Relaxed point defects in TlGa3Mo3O11 (P63mc)

Each is one defect in a periodic cell, named by the atoms that it adds and removes. Nearby atoms may have rearranged, and its site needn't be the most stable one. Unless it was free, the lattice is the bulk crystal's, which may come from another functional.

Mo in place of one O atom (Ga18Mo19O65Tl6, charge +6), loosely relaxed in r2SCAN:
108
Lattice="8.5414 4.9314 0 0 9.8628 0 0 0 14.3571" pbc="T T T"
Mo 1.298 2.538 0.032
Mo 5.739 4.749 0.001
Mo 0.015 4.751 0.023
Mo 1.61 7.452 -0.001
Mo 7.28 7.474 0.023
O 0.013 6.539 1.138
O 5.729 6.586 1.135
O 2.854 11.499 1.117
O 0.012 1.642 1.225
O 1.43 4.098 1.225
O 4.299 4.119 1.168
O 2.883 6.574 1.184
O 1.428 9.012 1.169
O 7.135 9.031 1.217
O 4.262 9.062 1.184
O 5.672 11.504 1.181
O 7.135 13.94 1.183
Ga 2.881 4.924 2.268
Ga 0.021 9.836 2.268
Ga 5.701 9.858 2.299
Ga 0.036 6.527 3.25
Ga 5.753 6.567 3.257
Ga 2.88 11.487 3.293
Tl 0.05 3.258 3.546
O 2.919 3.431 3.526
O 4.194 5.66 3.531
O 0.043 8.331 3.531
O 1.334 10.55 3.526
O 7.287 5.622 3.578
O 1.621 5.672 3.578
Tl 2.905 8.205 3.632
O 5.716 8.366 3.559
O 4.44 10.587 3.592
O 7.001 10.594 3.558
Tl 5.737 13.106 3.631
Ga 2.994 4.917 4.843
Ga 0.085 9.743 4.843
Ga 5.731 9.844 4.915
O 5.619 6.626 5.699
O 2.881 11.488 5.706
O 8.457 11.548 5.704
O 0.09 1.551 5.912
O 1.549 4.08 5.914
O 7.235 8.974 5.926
O 4.333 4.096 6.066
O 2.976 6.602 6.068
O 1.467 8.995 6.066
O 7.159 13.85 6.066
O 4.339 9.054 6.155
O 5.717 11.443 6.156
Mo 0.205 4.952 6.872
Mo 7.204 7.208 6.873
Mo 1.595 2.364 7.109
Mo 5.659 5.101 7.126
Mo 1.258 7.346 7.128
Mo 4.379 7.306 7.108
Mo 2.867 10.027 7.115
Mo 4.139 12.231 7.116
Mo 7.25 12.283 7.111
O 7.199 5.641 8.131
O 1.562 5.743 8.131
O 2.878 8.192 8.17
O 5.732 13.139 8.172
O 2.865 3.295 8.296
O 5.928 8.154 8.284
O 7.293 10.521 8.283
O 1.426 10.666 8.297
O 4.31 5.755 8.375
O 0.019 8.189 8.375
O 4.241 10.703 8.366
Mo 7.821 8.64 8.882
Ga 2.81 4.955 9.416
Ga 8.502 4.955 9.418
Ga 5.451 10.006 9.574
O 0.944 4.231 9.968
O 8.193 6.931 9.97
O 3.934 4.16 10.814
O 7.221 4.375 10.803
O 2.669 6.354 10.801
O 4.313 9.161 10.816
O 6.92 9.157 10.779
O 1.212 9.309 10.813
O 5.609 11.412 10.818
Tl 2.76 1.696 10.888
Ga 5.644 3.387 10.925
Tl 5.604 6.608 10.877
Ga 2.737 8.215 10.918
Tl 8.467 11.568 10.878
Ga 0.01 3.282 11.234
Ga 5.638 9.892 12.248
Ga 2.981 5.042 12.298
Ga 8.514 14.622 12.299
O 5.705 3.302 12.902
O 2.84 8.202 12.894
O 0.043 3.262 12.979
O 1.396 0.828 13.279
O 2.827 3.308 13.279
O 1.427 5.713 13.277
O 4.366 5.8 13.298
O 7.155 5.77 13.278
O 0.01 8.111 13.297
O 5.72 8.22 13.291
O 4.219 10.713 13.272
O 7.13 10.659 13.29
Mo 4.417 2.562 14.334
Mo 4.145 7.517 14.348
Mo 2.837 9.68 14.332
Mo 6.959 12.373 14.349

Mo in place of one O atom (Ga18Mo19O65Tl6, charge +3, atomic moments summing to 0.9 μB), loosely relaxed in r2SCAN:
108
Lattice="8.5414 4.9314 0 0 9.8628 0 0 0 14.3571" pbc="T T T"
Mo 1.334 2.621 0.089
Mo 7.2 7.555 0.085
O 7.143 4.171 1.099
O 5.604 6.529 1.062
O 0 6.655 1.066
O 1.399 9.104 1.099
O 2.938 11.467 1.061
O 4.319 4.123 1.176
O 1.441 4.19 1.221
O 2.822 6.604 1.19
O 8.538 6.613 1.191
O 4.224 9.056 1.174
O 7.1 9.125 1.217
O 5.721 11.533 1.19
Ga 8.54 4.949 2.27
Ga 2.867 4.97 2.305
Ga 5.676 9.902 2.306
O 1.279 0.738 3.569
Ga 2.844 1.659 3.591
Tl 5.695 3.305 3.61
O 2.861 3.477 3.579
O 1.579 5.697 3.612
O 4.121 5.684 3.601
O 7.262 5.671 3.569
Ga 5.694 6.59 3.593
Tl 2.842 8.236 3.61
O 0.003 8.406 3.566
O 5.688 8.408 3.578
O 4.421 10.618 3.599
O 6.963 10.624 3.614
Ga 8.54 11.522 3.624
Tl 8.539 8.245 3.659
Ga 0.001 9.852 4.932
Ga 2.847 4.949 4.955
Ga 5.694 9.88 4.956
O 2.852 1.65 5.665
O 0.001 6.601 5.703
O 5.691 6.582 5.666
O 0 1.647 6.043
O 1.416 4.119 6.064
O 4.261 4.123 6.093
O 2.861 6.581 6.108
O 1.419 9.022 6.081
O 4.277 9.052 6.086
O 7.122 9.051 6.067
O 5.68 11.51 6.11
O 7.118 13.952 6.075
Mo 1.582 2.375 7.072
Mo 4.115 2.411 7.115
Mo 5.716 5.1 7.101
Mo 1.289 7.307 7.148
Mo 4.426 7.341 7.113
Mo 6.96 7.308 7.074
Mo 2.824 10.031 7.1
Mo 8.54 10.058 7.093
Mo 7.252 12.239 7.145
O 0.001 3.311 8.165
O 5.683 3.293 8.191
O 2.859 8.223 8.19
O 1.42 0.822 8.308
O 4.331 5.786 8.345
O 7.124 5.753 8.306
O 4.21 10.718 8.344
O 2.805 3.288 8.357
O 1.418 5.709 8.371
O 0.001 8.193 8.36
O 5.737 8.221 8.354
O 7.122 10.641 8.37
Ga 2.994 4.973 9.353
Ga 0.002 9.82 9.389
Ga 5.549 9.905 9.351
Ga 0.01 3.348 9.965
O 0.003 1.54 10.54
O 4.029 4.09 10.748
Tl 5.682 6.508 10.747
O 4.515 9.021 10.747
O 1.286 9.089 10.743
Tl 2.862 11.439 10.748
O 7.259 14.024 10.742
O 2.736 6.287 10.758
Tl 0.002 6.491 10.81
O 5.805 11.219 10.755
Ga 5.674 13.084 10.849
Ga 2.874 8.152 10.851
O 1.3 3.79 11.263
O 7.248 8.717 11.256
Ga 0.001 9.629 12.109
Ga 2.822 4.88 12.183
Ga 5.718 9.815 12.179
Mo 8.538 7.497 12.396
O 5.691 13.146 12.85
O 2.852 8.215 12.852
O 1.334 0.997 13.1
O 7.211 5.928 13.094
O 4.276 5.756 13.234
O 0.001 8.146 13.225
O 4.267 10.689 13.232
O 1.41 5.757 13.274
O 5.648 8.241 13.348
O 7.133 10.689 13.269
O 2.891 3.306 13.359
Mo 0.003 4.811 14.342
Mo 5.664 4.771 14.304
Mo 1.572 7.492 14.326
Mo 4.091 7.473 14.317
Mo 2.88 9.707 14.302
Mo 4.456 12.404 14.317
Mo 6.972 12.42 14.322

Mo in place of one O atom (Ga18Mo19O65Tl6, charge +5, atomic moments summing to 0.9 μB), loosely relaxed in r2SCAN:
108
Lattice="8.5414 4.9314 0 0 9.8628 0 0 0 14.3571" pbc="T T T"
Mo 1.306 2.534 0.042
Mo 0.016 4.759 0.032
Mo 7.275 7.469 0.032
O 0.01 6.546 1.133
O 5.726 6.578 1.131
O 2.862 11.501 1.113
O 0.016 1.638 1.225
O 1.436 4.099 1.226
O 4.298 4.116 1.162
O 2.885 6.575 1.174
O 1.433 9.015 1.16
O 7.135 9.031 1.22
O 4.262 9.06 1.176
O 5.674 11.504 1.177
O 7.138 13.94 1.176
Ga 2.882 4.925 2.273
Ga 0.024 9.836 2.273
Ga 5.695 9.862 2.297
Ga 0.026 6.539 3.294
Ga 5.737 6.57 3.3
Ga 2.867 11.495 3.356
O 2.905 3.442 3.537
O 4.175 5.659 3.528
O 0.036 8.348 3.526
O 1.319 10.557 3.537
Tl 0.042 3.263 3.57
O 7.28 5.627 3.562
O 1.614 5.677 3.562
Tl 2.889 8.209 3.643
O 5.707 8.374 3.555
O 4.435 10.59 3.585
O 6.99 10.597 3.555
Tl 5.725 13.118 3.642
Ga 2.958 4.943 4.871
Ga 0.045 9.76 4.87
Ga 5.716 9.851 4.922
O 5.633 6.58 5.672
O 2.875 11.491 5.691
O 8.509 11.558 5.673
O 0.06 1.576 5.92
O 1.512 4.091 5.924
O 7.206 8.99 5.939
O 4.314 4.097 6.062
O 2.95 6.605 6.058
O 1.457 9.009 6.062
O 4.335 9.051 6.138
O 5.717 11.446 6.138
O 7.143 13.871 6.055
Mo 0.154 4.972 6.909
Mo 7.161 7.238 6.91
Mo 1.58 2.374 7.083
Mo 5.678 5.095 7.106
Mo 1.272 7.329 7.107
Mo 4.405 7.303 7.106
Mo 2.858 10.028 7.108
Mo 4.133 12.236 7.108
Mo 7.266 12.26 7.106
O 7.178 5.65 8.16
O 1.542 5.756 8.16
O 2.87 8.198 8.168
O 5.721 13.141 8.166
O 2.857 3.296 8.291
O 5.918 8.188 8.341
O 7.257 10.511 8.342
O 1.42 10.672 8.291
O 4.321 5.763 8.367
O 0.016 8.174 8.365
O 4.228 10.71 8.365
Mo 7.87 8.609 8.925
Ga 8.51 4.935 9.387
Ga 2.829 4.958 9.386
Ga 5.479 9.987 9.518
O 0.983 4.206 10.001
O 8.234 6.91 10.002
O 3.947 4.159 10.804
O 7.234 4.362 10.799
O 2.686 6.348 10.799
O 6.956 9.137 10.824
O 4.337 9.159 10.8
O 1.219 9.297 10.805
O 5.622 11.391 10.8
Tl 2.777 1.686 10.853
Ga 5.654 3.371 10.897
Tl 5.618 6.602 10.859
Ga 2.755 8.212 10.897
Tl 8.479 11.559 10.859
Ga 0.05 3.258 11.264
Ga 5.655 9.886 12.228
Ga 2.989 5.039 12.289
Ga 8.519 14.617 12.289
O 5.708 3.297 12.886
O 2.846 8.203 12.89
O 0.048 3.261 12.999
O 1.397 0.829 13.272
O 2.829 3.308 13.274
O 1.431 5.709 13.273
O 4.372 5.798 13.289
O 7.16 5.769 13.273
O 0.011 8.11 13.289
O 5.726 8.218 13.292
O 4.229 10.71 13.261
O 7.135 10.66 13.293
Mo 4.424 2.561 14.325
Mo 4.153 7.512 14.344
Mo 2.842 9.688 14.326
Mo 6.956 12.376 14.343
Mo 5.739 4.742 14.35
Mo 1.607 7.452 14.352

Mo in place of one Ga atom (Ga17Mo19O66Tl6, charge +1, atomic moments summing to 1.9 μB), loosely relaxed in r2SCAN:
108
Lattice="8.5414 4.9314 0 0 9.8628 0 0 0 14.3571" pbc="T T T"
O -0.001 6.577 0.994
O 5.711 6.563 0.996
O 2.849 11.506 0.997
O 0.024 1.655 1.173
O 1.426 4.109 1.16
O 4.277 4.103 1.162
O 2.862 6.571 1.154
O 1.462 9.019 1.15
O 4.282 9.03 1.155
O 7.127 9.039 1.16
O 5.696 11.505 1.161
O 7.123 13.946 1.173
Ga 2.851 4.931 2.246
Ga 5.698 9.859 2.246
Mo 8.533 4.937 2.274
O 1.273 0.746 3.587
Tl 5.641 3.27 3.638
O 2.847 3.464 3.577
O 1.573 5.665 3.572
O 4.109 5.667 3.582
O 7.24 5.683 3.646
Tl 2.885 8.196 3.633
Tl 8.53 8.272 3.638
O 5.689 8.401 3.582
O 4.423 10.599 3.572
O 6.964 10.597 3.578
O 8.532 13.318 3.59
Ga 2.868 1.657 3.671
Ga 5.658 6.595 3.696
Ga 8.54 11.481 3.673
Ga 2.838 4.935 4.964
Ga 5.686 9.867 4.964
Ga 8.507 4.948 5.068
O 2.838 1.649 5.685
O 5.68 6.582 5.699
O 8.532 11.51 5.685
O 1.41 4.111 6.062
O 4.265 4.113 6.069
O 7.093 4.105 6.075
O 2.837 6.587 6.063
O 8.532 6.596 6.075
O 1.413 9.046 6.059
O 4.255 9.042 6.062
O 7.112 9.043 6.069
O 5.686 11.515 6.063
Mo 1.565 2.393 7.128
Mo 4.121 2.387 7.124
Mo 5.676 5.105 7.136
Mo 1.27 7.314 7.126
Mo 4.402 7.321 7.127
Mo 6.957 7.324 7.136
Mo 2.841 10.035 7.125
Mo 8.534 10.031 7.123
Mo 7.252 12.24 7.128
O 5.686 3.289 8.181
O 2.835 8.225 8.177
O 8.535 8.225 8.181
O 1.419 0.827 8.336
O 2.843 3.287 8.34
O 1.415 5.758 8.337
O 4.262 5.762 8.346
O 7.108 5.759 8.342
O 5.682 8.222 8.345
O 4.261 10.689 8.336
O 7.115 10.687 8.341
O 8.534 13.151 8.337
Ga 2.839 4.932 9.439
Ga 8.537 4.933 9.445
Ga 5.689 9.868 9.439
O 4.12 4.194 10.748
O 6.969 9.128 10.749
Ga 0.001 3.287 10.837
Ga 5.696 3.288 10.834
O 1.571 4.198 10.752
O 7.268 4.198 10.761
O 2.845 6.401 10.754
O 8.539 6.401 10.762
Tl 0.002 6.577 10.765
Tl 5.7 6.573 10.768
Ga 2.851 8.217 10.839
O 1.276 9.125 10.753
O 4.421 9.129 10.754
O 5.69 11.334 10.751
Tl 2.847 11.504 10.765
Ga 2.849 4.929 12.117
Ga 0.013 9.856 12.136
Ga 5.697 9.863 12.118
O 0.005 3.296 12.858
O 2.867 8.209 12.859
O 5.689 13.142 12.854
O 2.85 3.281 13.238
O 1.43 5.749 13.242
O 4.288 5.738 13.236
O 5.715 8.213 13.236
O 4.278 10.683 13.243
O 7.125 10.689 13.236
O 7.139 5.741 13.278
O 0.009 8.213 13.254
O 1.434 10.681 13.253
Mo 1.297 2.565 14.285
Mo 0.008 4.766 14.3
Mo 5.685 4.762 14.287
Mo 1.582 7.463 14.287
Mo 4.142 7.471 14.298
Mo 7.257 7.488 14.288
Mo 2.87 9.693 14.288
Mo 4.421 12.407 14.299
Mo 6.964 12.391 14.284

Mo in place of one Ga atom (Ga17Mo19O66Tl6, charge +2, atomic moments summing to 0.9 μB), loosely relaxed in r2SCAN:
108
Lattice="8.5414 4.9314 0 0 9.8628 0 0 0 14.3571" pbc="T T T"
O 0.005 6.578 1
O 5.704 6.573 1.003
O 2.855 11.509 0.998
O 0.024 1.656 1.193
O 1.427 4.11 1.16
O 4.276 4.113 1.163
O 2.855 6.578 1.164
O 4.274 9.039 1.162
O 7.123 9.045 1.164
O 1.431 9.052 1.173
O 5.702 11.509 1.161
O 7.12 13.962 1.22
Ga 2.847 4.933 2.25
Ga 5.695 9.865 2.249
Mo 8.531 4.934 2.267
O 1.266 0.743 3.524
O 2.851 3.466 3.574
O 1.572 5.659 3.574
O 4.11 5.666 3.579
O 7.25 5.667 3.561
O 5.69 8.402 3.577
O 4.425 10.604 3.572
O 6.964 10.591 3.578
O 8.524 13.32 3.556
Ga 2.875 1.663 3.67
Tl 5.624 3.251 3.68
Ga 5.653 6.6 3.678
Tl 2.903 8.182 3.667
Tl 8.535 8.296 3.674
Ga 8.539 11.471 3.677
Ga 2.842 4.932 4.973
Ga 5.69 9.862 4.973
Ga 8.513 4.925 5.085
O 2.834 1.641 5.67
O 5.69 6.573 5.677
O 8.533 11.512 5.676
O 8.533 6.588 6.045
O 1.424 9.036 6.045
O 1.409 4.105 6.056
O 4.269 4.105 6.065
O 7.087 4.096 6.056
O 2.84 6.585 6.058
O 4.255 9.036 6.055
O 7.119 9.036 6.063
O 5.687 11.514 6.059
Mo 1.569 2.385 7.122
Mo 4.117 2.378 7.121
Mo 5.679 5.106 7.132
Mo 1.269 7.303 7.128
Mo 4.409 7.315 7.119
Mo 6.957 7.314 7.129
Mo 2.848 10.037 7.124
Mo 8.538 10.032 7.122
Mo 7.255 12.233 7.128
O 5.684 3.286 8.173
O 2.84 8.221 8.168
O 8.536 8.219 8.169
O 1.417 0.821 8.328
O 2.841 3.283 8.336
O 1.418 5.753 8.337
O 4.266 5.758 8.34
O 7.115 5.751 8.332
O 5.688 8.216 8.338
O 4.263 10.684 8.335
O 7.117 10.684 8.34
O 8.536 13.151 8.331
Ga 2.843 4.929 9.439
Ga 8.538 4.931 9.449
Ga 5.69 9.863 9.439
Tl 5.696 6.574 10.748
Tl 2.846 11.505 10.75
Ga 0.001 3.287 10.834
O 1.57 4.201 10.757
O 4.12 4.192 10.753
O 7.268 4.2 10.769
O 2.847 6.402 10.755
O 8.536 6.402 10.765
Tl 0.001 6.577 10.75
Ga 2.849 8.218 10.835
O 1.274 9.125 10.764
O 4.421 9.127 10.757
O 6.97 9.13 10.754
O 5.688 11.334 10.755
Ga 5.696 13.15 10.834
Ga 2.849 4.931 12.113
Ga 0.005 9.865 12.136
Ga 5.695 9.864 12.113
O 0.004 3.295 12.866
O 2.86 8.215 12.869
O 5.698 13.151 12.867
O 2.849 3.287 13.248
O 4.29 5.743 13.243
O 5.713 8.214 13.246
O 7.119 10.697 13.246
O 1.425 0.823 13.268
O 7.141 5.741 13.311
O 1.432 5.764 13.253
O 0.001 8.233 13.288
O 4.273 10.682 13.253
Mo 1.303 2.565 14.281
Mo 0.005 4.762 14.306
Mo 5.671 4.773 14.289
Mo 1.582 7.462 14.293
Mo 4.132 7.482 14.305
Mo 7.251 7.504 14.293
Mo 2.872 9.703 14.287
Mo 4.425 12.416 14.308
Mo 6.977 12.386 14.282

Mo in place of one Tl atom (Ga18Mo19O66Tl5, charge +3, atomic moments summing to 1.8 μB), loosely relaxed in r2SCAN:
108
Lattice="8.5414 4.9314 0 0 9.8628 0 0 0 14.3571" pbc="T T T"
Mo 4.47 12.393 0.012
Mo 7.03 12.412 0.009
O 5.724 6.565 1.129
O 0.045 1.628 1.175
O 1.438 4.091 1.194
O 4.312 4.088 1.195
O 7.147 4.153 1.219
O 0.04 6.574 1.15
O 2.898 6.558 1.174
O 1.506 8.998 1.211
O 4.323 8.995 1.215
O 7.156 9.002 1.197
O 2.89 11.483 1.161
O 5.78 11.518 1.247
Ga 5.77 9.846 2.245
Ga 0.128 9.862 2.209
Ga 2.843 4.903 2.254
Ga 5.622 6.557 3.081
Ga 2.851 11.504 3.269
Ga 0.035 6.595 3.399
O 2.805 3.441 3.55
O 4.183 5.601 3.525
O 1.641 5.752 3.546
O 4.51 10.609 3.526
O 7.408 6.325 3.614
O 5.886 8.332 3.632
O 7.303 10.178 3.624
O 1.299 10.57 3.561
O 8.42 13.389 3.551
Tl 5.634 3.34 3.712
Tl 2.843 8.163 3.705
Mo 7.856 8.169 4.345
Ga 2.766 4.906 4.929
Ga 0.034 9.852 4.966
Ga 5.487 9.931 5.023
O 2.808 1.632 5.682
O 8.503 11.538 5.671
O 1.126 4.033 5.78
O 5.622 6.571 5.757
O 8.43 6.713 5.872
O 7.013 8.985 5.948
O 4.188 4.117 6.044
O 7.088 4.153 6.035
O 5.645 11.537 6.027
O 2.791 6.544 6.061
O 1.388 9.041 6.052
O 4.188 9.027 6.072
Mo 1.524 2.392 7.092
Mo 4.057 2.382 7.107
Mo 5.614 5.089 7.124
Mo 1.223 7.327 7.109
Mo 4.336 7.276 7.148
Mo 2.794 10.052 7.129
Mo 8.502 10.072 7.114
Mo 7.233 12.278 7.096
Mo 6.86 7.268 7.201
O 5.643 3.273 8.13
O 8.484 8.233 8.117
O 2.777 8.226 8.163
O 1.314 0.849 8.275
O 2.756 3.326 8.278
O 1.372 5.724 8.297
O 7.074 5.726 8.346
O 5.628 8.233 8.345
O 4.212 10.703 8.344
O 7.045 10.665 8.268
O 8.493 13.15 8.34
O 4.204 5.729 8.363
Ga 2.811 4.922 9.479
Ga 8.513 4.919 9.479
Ga 5.659 9.876 9.47
O 1.572 4.185 10.794
O 4.114 4.172 10.782
O 2.831 6.391 10.788
O 8.538 6.395 10.789
Tl 0 6.573 10.789
Tl 5.688 6.564 10.81
O 1.28 9.127 10.774
O 4.42 9.132 10.796
O 6.973 9.131 10.773
O 5.698 11.33 10.79
Tl 2.845 11.497 10.794
O 7.27 14.051 10.807
Ga 2.852 8.21 10.873
Ga 8.539 8.212 10.894
Ga 5.697 13.146 10.904
Ga 2.868 4.909 12.16
Ga 0.032 9.855 12.162
Ga 5.728 9.858 12.158
O 0.041 3.282 12.908
O 2.882 8.21 12.896
O 5.737 13.127 12.925
O 2.898 3.254 13.312
O 1.449 5.739 13.305
O 4.316 5.737 13.284
O 7.148 5.747 13.297
O 0.042 8.21 13.318
O 5.74 8.199 13.292
O 1.483 10.664 13.311
O 4.323 10.67 13.333
O 7.161 10.691 13.319
Mo 1.322 2.541 14.341
Mo 5.729 4.745 14.339
Mo 1.619 7.46 14.339
Mo 4.16 7.469 14.318
Mo 7.312 7.467 14.328
Mo 2.903 9.671 14.346
Mo 0.034 4.751 14.351

Mo in place of one Tl atom (Ga18Mo19O66Tl5, charge +4, atomic moments summing to 0.9 μB), loosely relaxed in r2SCAN:
108
Lattice="8.5414 4.9314 0 0 9.8628 0 0 0 14.3571" pbc="T T T"
Mo 4.469 12.39 0.012
Mo 7.025 12.409 0.007
O 5.723 6.558 1.121
O 0.044 1.615 1.173
O 1.442 4.085 1.193
O 4.313 4.084 1.201
O 7.141 4.145 1.223
O 0.038 6.57 1.17
O 2.901 6.554 1.177
O 1.515 8.985 1.216
O 4.322 8.987 1.218
O 7.156 8.992 1.202
O 2.893 11.478 1.166
O 5.777 11.513 1.253
Ga 0.135 9.843 2.194
Ga 5.76 9.841 2.246
Ga 2.843 4.898 2.26
Ga 5.608 6.561 3.061
Ga 2.844 1.645 3.255
Ga 0.034 6.579 3.267
O 4.18 5.6 3.536
O 1.635 5.753 3.548
O 4.501 10.616 3.528
O 8.423 13.376 3.544
O 2.815 3.439 3.562
O 7.389 6.361 3.629
O 5.863 8.336 3.647
O 7.312 10.164 3.622
O 1.287 10.579 3.557
Tl 5.632 3.334 3.686
Tl 2.827 8.156 3.691
Mo 7.824 8.176 4.34
Ga 2.763 4.906 4.925
Ga 0.063 9.856 4.944
Ga 5.482 9.953 5.017
O 2.8 1.639 5.687
O 8.495 11.533 5.689
O 1.147 4.046 5.817
O 5.552 6.556 5.763
O 8.417 6.715 5.884
O 7.088 4.169 6.031
O 7.007 8.992 5.958
O 5.646 11.546 6.036
O 4.203 4.124 6.053
O 2.794 6.558 6.069
O 1.388 9.045 6.061
O 4.191 9.029 6.082
Mo 1.516 2.401 7.094
Mo 4.05 2.387 7.11
Mo 5.673 5.043 7.097
Mo 1.216 7.324 7.111
Mo 4.306 7.333 7.136
Mo 2.778 10.073 7.138
Mo 8.505 10.073 7.123
Mo 7.232 12.257 7.112
Mo 6.866 7.267 7.213
O 5.645 3.298 8.129
O 8.462 8.222 8.111
O 2.798 8.23 8.158
O 1.314 0.855 8.283
O 2.755 3.337 8.273
O 1.378 5.729 8.298
O 4.218 5.743 8.285
O 7.091 5.731 8.341
O 5.635 8.249 8.328
O 4.208 10.711 8.34
O 7.045 10.669 8.278
O 8.492 13.155 8.332
Ga 2.818 4.926 9.472
Ga 5.661 9.888 9.486
Ga 8.524 14.779 9.497
O 0 1.464 10.793
O 1.577 4.188 10.79
O 4.122 4.181 10.762
O 2.846 6.394 10.767
Tl 0.005 6.57 10.807
Tl 5.697 6.568 10.823
O 1.284 9.125 10.779
O 4.425 9.131 10.795
O 6.975 9.131 10.774
O 5.7 11.333 10.794
Tl 2.848 11.499 10.807
O 7.274 14.05 10.808
Ga 0.002 3.282 10.904
Ga 2.856 8.212 10.896
Ga 5.7 13.148 10.912
Ga 2.869 4.905 12.155
Ga 0.033 9.853 12.171
Ga 5.731 9.855 12.164
O 0.045 3.276 12.912
O 2.885 8.204 12.899
O 5.735 13.121 12.924
O 2.9 3.249 13.311
O 1.451 5.735 13.305
O 4.316 5.731 13.28
O 7.146 5.74 13.3
O 0.042 8.205 13.325
O 5.741 8.193 13.293
O 1.485 10.657 13.316
O 4.326 10.664 13.337
O 7.162 10.686 13.326
Mo 1.326 2.533 14.346
Mo 5.726 4.736 14.336
Mo 1.623 7.451 14.337
Mo 4.163 7.461 14.316
Mo 7.314 7.462 14.33
Mo 2.905 9.669 14.346
Mo 0.034 4.741 14.355

Mo in place of one Tl atom (Ga18Mo19O66Tl5, charge +2, atomic moments summing to 0.9 μB), loosely relaxed in r2SCAN:
108
Lattice="8.5414 4.9314 0 0 9.8628 0 0 0 14.3571" pbc="T T T"
Mo 4.473 12.405 0.005
Mo 7.02 12.42 0.001
O 0.037 6.578 1.112
O 5.726 6.57 1.143
O 0.04 1.643 1.184
O 1.44 4.102 1.181
O 4.307 4.096 1.191
O 7.146 4.153 1.219
O 2.885 6.568 1.172
O 1.49 9.014 1.203
O 4.328 9.002 1.218
O 7.158 9.019 1.187
O 2.888 11.496 1.154
O 5.769 11.519 1.233
Ga 2.83 4.911 2.25
Ga 0.106 9.885 2.231
Ga 5.801 9.849 2.275
Ga 5.644 6.552 3.139
Ga 2.847 1.645 3.259
O 2.822 3.444 3.546
O 4.16 5.615 3.51
O 1.614 5.734 3.549
Ga 0.006 6.579 3.455
O 4.475 10.592 3.512
O 8.443 13.371 3.54
O 7.166 10.321 3.635
O 1.309 10.572 3.558
Tl 5.629 3.34 3.718
O 7.398 6.187 3.686
Tl 2.857 8.17 3.703
O 5.952 8.306 3.686
Mo 7.897 8.026 4.587
Ga 2.784 4.916 4.911
Ga 0.034 9.772 4.959
Ga 5.51 9.976 4.995
O 2.827 1.632 5.697
O 1.039 3.965 5.743
O 5.571 6.533 5.711
O 8.502 11.545 5.676
O 8.528 6.539 5.911
O 7.077 4.117 6.025
O 4.189 9.039 6.046
O 6.953 9.117 5.99
O 5.635 11.569 6.041
O 4.165 4.115 6.055
O 2.777 6.524 6.063
O 1.41 9.012 6.056
Mo 1.545 2.366 7.109
Mo 4.072 2.388 7.121
Mo 5.619 5.107 7.134
Mo 1.233 7.318 7.114
Mo 4.356 7.278 7.142
Mo 6.907 7.306 7.061
Mo 2.825 10.039 7.127
Mo 8.489 10.083 7.12
Mo 7.236 12.292 7.107
O 8.49 8.233 8.073
O 5.651 3.285 8.157
O 2.79 8.219 8.175
O 1.346 0.838 8.294
O 2.758 3.325 8.295
O 1.378 5.712 8.303
O 7.085 5.741 8.302
O 5.641 8.224 8.317
O 7.062 10.681 8.295
O 8.506 13.152 8.349
O 4.219 5.742 8.371
O 4.226 10.698 8.352
Ga 8.488 4.94 9.448
Ga 5.667 9.84 9.445
Ga 2.815 4.926 9.474
O 1.57 4.19 10.796
O 4.112 4.174 10.782
O 7.265 4.196 10.796
O 2.828 6.395 10.785
O 8.537 6.4 10.782
Tl 5.697 6.573 10.757
Ga 2.846 8.216 10.84
O 1.273 9.133 10.762
O 4.421 9.127 10.789
O 6.973 9.129 10.771
O 5.694 11.325 10.779
Tl 2.849 11.495 10.79
Tl 8.537 11.511 10.782
Ga 8.54 8.215 10.902
Ga 5.696 13.142 10.884
Ga 2.873 4.92 12.16
Ga 0.031 9.86 12.152
Ga 5.723 9.863 12.15
O 0.034 3.282 12.905
O 2.886 8.22 12.894
O 5.734 13.139 12.916
O 2.893 3.263 13.307
O 1.449 5.75 13.295
O 4.315 5.746 13.288
O 7.149 5.751 13.301
O 0.038 8.219 13.307
O 5.737 8.206 13.293
O 1.48 10.672 13.307
O 4.318 10.679 13.324
O 7.158 10.698 13.305
Mo 1.316 2.545 14.339
Mo 0.032 4.76 14.342
Mo 5.729 4.752 14.34
Mo 1.614 7.473 14.334
Mo 4.162 7.479 14.324
Mo 7.307 7.474 14.335
Mo 2.903 9.678 14.349
